Relaxed structures: Fm-3m Al(111) on Pca21 HfO2(210)

8 cells of Al(111) on 1 of HfO2(210), with [1-21] along [001]; the film is strained by +3.4% and +0.5% in the plane and −1.3% along its normal. The learned potential PET-MAD placed the film on the substrate, for up to three pairs of terminations. DFT then relaxed up to 6 Å on each side of the interface, with the rest of the substrate held and the rest of the film rigid, and the same atoms of each slab alone.

The interface (Al48Hf32O64), relaxed in r2SCAN+rVV10:
144
Lattice="5.0371 0 0 0 11.3077 0 0 0 44.8" pbc="T T F"
O 1.145 0.818 6.662
O 0.89 6.325 6.663
Hf 0.137 10.591 7.333
O 1.354 8.991 7.446
Hf 2.059 5.002 7.489
O 0.923 3.382 7.63
O 3.919 8.879 7.603
O 3.427 3.358 7.709
O 3.421 0.025 8.02
Hf 2.258 1.742 8.053
Hf 0.121 7.396 8.172
O 3.447 6.15 8.377
Hf 2.619 9.496 9.039
O 0.901 10.839 9.141
O 0.978 5.498 9.182
Hf 4.829 3.634 9.325
O 1.148 2.039 9.753
O 1.318 8.009 9.876
O 3.681 1.97 9.951
O 3.848 7.971 10.063
O 3.191 4.414 10.37
Hf 2.591 6.344 10.4
Hf 4.982 0.486 10.723
O 3.268 10.613 10.675
O 0.644 3.852 11.39
Hf 2.443 2.752 11.458
Hf 0.015 8.207 11.743
O 0.719 10.094 11.751
O 1.261 6.49 12.058
O 1.261 1.196 12.246
O 3.779 6.416 12.199
O 3.779 1.123 12.387
O 3.213 8.821 12.667
Hf 2.522 10.729 12.691
O 3.213 3.809 13.001
Hf 0.003 4.918 12.994
Hf 2.522 7.142 13.768
O 0.694 8.252 13.761
Hf 0.003 1.331 14.07
O 0.694 3.239 14.095
O 1.261 10.938 14.374
O 3.779 10.864 14.515
O 1.261 5.644 14.562
O 3.779 5.571 14.703
O 3.213 1.961 14.983
Hf 2.522 3.869 15.007
O 3.213 8.257 15.317
Hf 0.003 9.366 15.31
Hf 2.522 0.283 16.084
O 0.694 1.392 16.077
Hf 0.003 5.779 16.386
O 0.694 7.687 16.411
O 1.261 4.078 16.69
O 3.779 4.004 16.832
O 1.261 10.092 16.878
O 3.779 10.018 17.019
O 3.213 6.409 17.299
Hf 2.522 8.317 17.323
O 3.213 1.397 17.633
Hf 0.003 2.506 17.626
Hf 2.522 4.73 18.4
O 0.694 5.839 18.393
O 0.694 0.827 18.727
Hf 0.003 10.227 18.702
O 1.261 8.525 19.006
O 3.779 8.452 19.148
O 1.261 3.232 19.194
O 3.781 3.125 19.389
Hf 2.506 1.448 19.665
O 3.24 10.867 19.651
Hf 5.008 6.918 19.93
O 3.192 5.802 19.976
Hf 2.499 9.174 20.705
O 0.745 10.338 20.719
Hf 0.024 3.337 21.047
O 0.68 5.237 21.046
O 1.289 1.711 21.319
O 1.214 7.669 21.437
O 3.805 1.571 21.605
O 3.716 7.608 21.623
Hf 2.44 5.922 22.023
O 3.375 4.042 22.125
Hf 0.042 0.08 22.326
O 3.353 10.143 22.31
O 0.886 3.477 23.093
Hf 2.601 2.303 23.173
Hf 4.891 7.821 23.267
O 0.834 9.604 23.319
O 1.111 6.29 23.628
O 1.405 0.744 23.658
O 3.638 6.166 23.69
O 3.868 0.595 24.216
Hf 2.477 10.336 24.196
Hf 4.881 4.738 24.252
O 3.477 3.294 24.734
O 3.679 8.735 24.676
Al 4.077 0.51 26.138
Al 3.821 8.85 26.509
Al 3.645 3.194 26.578
Al 1.222 7.438 26.849
Al 1.224 1.841 26.882
Al 1.161 4.624 26.875
Al 3.733 6.048 26.887
Al 1.292 10.272 26.892
Al 2.947 1.754 29.048
Al 0.402 0.38 29.08
Al 0.352 3.204 29.1
Al 2.894 4.587 29.096
Al 0.383 6.03 29.122
Al 2.898 7.477 29.096
Al 0.371 8.864 29.074
Al 2.959 10.282 29.051
Al 2.048 0.379 31.366
Al 4.567 1.792 31.366
Al 2.048 3.205 31.366
Al 4.567 4.619 31.366
Al 2.048 6.032 31.366
Al 4.567 7.446 31.366
Al 2.048 8.859 31.366
Al 4.567 10.273 31.366
Al 3.727 0.379 33.631
Al 1.209 1.792 33.631
Al 3.727 3.205 33.631
Al 1.209 4.619 33.631
Al 3.727 6.032 33.631
Al 1.209 7.446 33.631
Al 3.727 8.859 33.631
Al 1.209 10.273 33.631
Al 0.356 0.374 35.893
Al 2.874 1.788 35.893
Al 0.356 3.201 35.893
Al 2.874 4.615 35.893
Al 0.356 6.028 35.893
Al 2.874 7.442 35.893
Al 0.356 8.855 35.893
Al 2.874 10.268 35.893
Al 2.027 0.368 38.184
Al 4.546 1.782 38.184
Al 2.027 3.195 38.184
Al 4.546 4.609 38.184
Al 2.027 6.022 38.184
Al 4.546 7.436 38.184
Al 2.027 8.849 38.184
Al 4.546 10.262 38.184

The strained slab of Fm-3m Al(111) alone (Al48), relaxed in r2SCAN+rVV10:
48
Lattice="5.0371 0 0 0 11.3077 0 0 0 25.6" pbc="T T F"
Al 3.747 0.416 7.114
Al 1.228 1.83 7.114
Al 3.747 3.243 7.114
Al 1.228 4.657 7.114
Al 3.747 6.07 7.114
Al 1.228 7.484 7.114
Al 3.747 8.897 7.114
Al 1.228 10.311 7.114
Al 0.385 0.413 9.406
Al 2.904 1.827 9.406
Al 0.385 3.24 9.406
Al 2.904 4.654 9.406
Al 0.385 6.067 9.406
Al 2.904 7.481 9.406
Al 0.385 8.894 9.406
Al 2.904 10.307 9.406
Al 2.044 0.414 11.667
Al 4.563 1.828 11.667
Al 2.044 3.241 11.667
Al 4.563 4.655 11.667
Al 2.044 6.068 11.667
Al 4.563 7.482 11.667
Al 2.044 8.895 11.667
Al 4.563 10.309 11.667
Al 3.723 0.414 13.933
Al 1.205 1.828 13.933
Al 3.723 3.241 13.933
Al 1.205 4.655 13.933
Al 3.723 6.068 13.933
Al 1.205 7.482 13.933
Al 3.723 8.895 13.933
Al 1.205 10.309 13.933
Al 0.352 0.41 16.194
Al 2.87 1.824 16.194
Al 0.352 3.237 16.194
Al 2.87 4.651 16.194
Al 0.352 6.064 16.194
Al 2.87 7.477 16.194
Al 0.352 8.891 16.194
Al 2.87 10.304 16.194
Al 2.023 0.404 18.486
Al 4.541 1.818 18.486
Al 2.023 3.231 18.486
Al 4.541 4.645 18.486
Al 2.023 6.058 18.486
Al 4.541 7.471 18.486
Al 2.023 8.885 18.486
Al 4.541 10.298 18.486
